Relaxed surfaces of WRe2I9 (P21/m)

Miller indices refer to the conventional cell with roughly a = 9.3 Å, b = 11.4 Å, c = 8.8 Å, beta = 109.7°. A slab's termination, or an adsorbate's site, needn't be the most stable one. Unless it was free, the lattice is the bulk crystal's, which may come from another functional.

A (100) slab (18 I, 4 Re and 2 W atoms, net moment 2 μB), relaxed in r2SCAN+rVV10 with the first 14 atoms held:
24
Lattice="8.8289 0 0 0 11.4002 0 0 0 25.0873" pbc="T T F"
I 1.527 6.727 10.85
I 1.527 10.374 10.85
Re 4.063 7.309 11.306
Re 4.063 9.792 11.306
I 6.875 2.85 11.415
I 6.539 6.738 12.37
I 6.539 10.362 12.37
I 3.723 1.038 12.717
I 3.723 4.662 12.717
I 3.387 8.55 13.672
Re 6.199 1.608 13.782
Re 6.199 4.092 13.782
I 8.734 1.027 14.238
I 8.734 4.674 14.238
I 2.777 8.436 7.478
I 7.319 8.424 8.826
I 4.778 11.253 9.116
I 4.745 5.706 9.159
W 4.72 8.484 9.24
W 5.542 2.916 15.847
I 5.517 5.694 15.929
I 5.484 0.147 15.971
I 2.943 2.976 16.262
I 7.485 2.964 17.61

A (100) slab with CO added as an adsorbate (1 C, 18 I, 1 O, 4 Re and 2 W atoms, net moment 2 μB), relaxed in r2SCAN+rVV10 with the first 12 atoms held:
26
Lattice="8.8289 0 0 0 11.4002 0 0 0 25.0873" pbc="T T F"
I 2.777 8.436 6.228
I 7.319 8.424 7.576
I 4.745 5.706 7.909
I 4.778 11.253 7.866
W 4.72 8.484 7.99
I 1.527 6.727 9.6
I 1.527 10.374 9.6
Re 4.063 7.309 10.056
Re 4.063 9.792 10.056
I 6.875 2.85 10.165
I 6.539 6.738 11.12
I 6.539 10.362 11.12
I 3.746 1.039 11.476
I 3.737 4.682 11.535
I 3.374 8.568 12.412
Re 6.224 1.61 12.52
Re 6.211 4.066 12.553
I 8.77 1.025 12.881
I 8.748 4.676 12.912
I 5.574 0.111 14.718
I 2.886 2.869 14.705
W 5.61 2.86 14.706
I 5.575 5.619 14.742
I 7.915 2.867 16.122
C 5.005 2.912 16.766
O 4.691 2.938 17.855

A (100) slab with CO added as an adsorbate (1 C, 18 I, 1 O, 4 Re and 2 W atoms, net moment 2 μB), relaxed in r2SCAN+rVV10 with the first 12 atoms held:
26
Lattice="8.8289 0 0 0 11.4002 0 0 0 25.0873" pbc="T T F"
I 2.777 8.436 6.228
I 7.319 8.424 7.576
I 4.745 5.706 7.909
I 4.778 11.253 7.866
W 4.72 8.484 7.99
I 1.527 6.727 9.6
I 1.527 10.374 9.6
Re 4.063 7.309 10.056
Re 4.063 9.792 10.056
I 6.875 2.85 10.165
I 6.539 6.738 11.12
I 6.539 10.362 11.12
I 3.726 1.045 11.461
I 3.708 4.689 11.553
I 3.371 8.571 12.406
Re 6.221 1.576 12.49
Re 6.195 4.078 12.548
I 8.771 1.035 12.954
I 8.727 4.676 13.014
O 7.895 8.591 14.241
C 0.162 8.505 14.493
W 5.563 2.867 14.586
I 5.521 0.103 14.678
I 5.526 5.653 14.719
I 2.971 2.92 15.034
I 7.509 2.91 16.344

A (100) slab (18 I, 4 Re and 2 W atoms, net moment 2 μB), relaxed in HSE06+D4 with the first 12 atoms held:
24
Lattice="8.8289 0 0 0 11.4002 0 0 0 25.0873" pbc="T T F"
I 2.777 8.436 6.228
I 7.319 8.424 7.576
I 4.745 5.706 7.909
I 4.778 11.253 7.866
W 4.72 8.484 7.99
I 1.527 6.727 9.6
I 1.527 10.374 9.6
Re 4.063 7.309 10.056
Re 4.063 9.792 10.056
I 6.875 2.85 10.165
I 6.539 6.738 11.12
I 6.539 10.362 11.12
I 3.734 1.032 11.398
I 3.717 4.705 11.492
Re 6.206 1.567 12.44
I 3.388 8.569 12.378
Re 6.178 4.081 12.499
I 8.737 1.044 12.932
I 8.689 4.669 12.993
W 5.525 2.874 14.516
I 5.478 0.129 14.614
I 5.489 5.641 14.644
I 2.938 2.939 14.91
I 7.451 2.93 16.274
